Relaxed crystal structures

Rb2MnICl3 (I4mm), relaxed in r2SCAN+U+rVV10:
{"group": "I4mm", "cell": {"a": 5.081, "c": 17.111}, "sites": [["Rb", "2a", 0, 0, 0], ["Rb", "2a", 0, 0, 0.2691], ["Mn", "2a", 0, 0, 0.6208], ["I", "2a", 0, 0, 0.7958], ["Cl", "2a", 0, 0, 0.4767], ["Cl", "4b", 0, 0.5, 0.1284]]}

RbMn2Cl6 (P4/mmm), relaxed in r2SCAN+U+rVV10:
{"group": "P4/mmm", "cell": {"a": 6.913, "c": 4.896}, "sites": [["Rb", "1a", 0, 0, 0], ["Mn", "2e", 0, 0.5, 0.5], ["Cl", "2f", 0, 0.5, 0], ["Cl", "4k", 0.2471, 0.2471, 0.5]]}

RbMnCl4 (P21/c), relaxed in r2SCAN+U+rVV10:
{"group": "P2_1/c", "cell": {"a": 7.407, "b": 6.918, "c": 6.24, "beta": 94.89}, "sites": [["Rb", "2d", 0.5, 0, 0.5], ["Mn", "2a", 0, 0, 0], ["Cl", "4e", 0.2945, 0.0858, -0.0245], ["Cl", "4e", 0.9127, 0.3403, 0.1847]]}
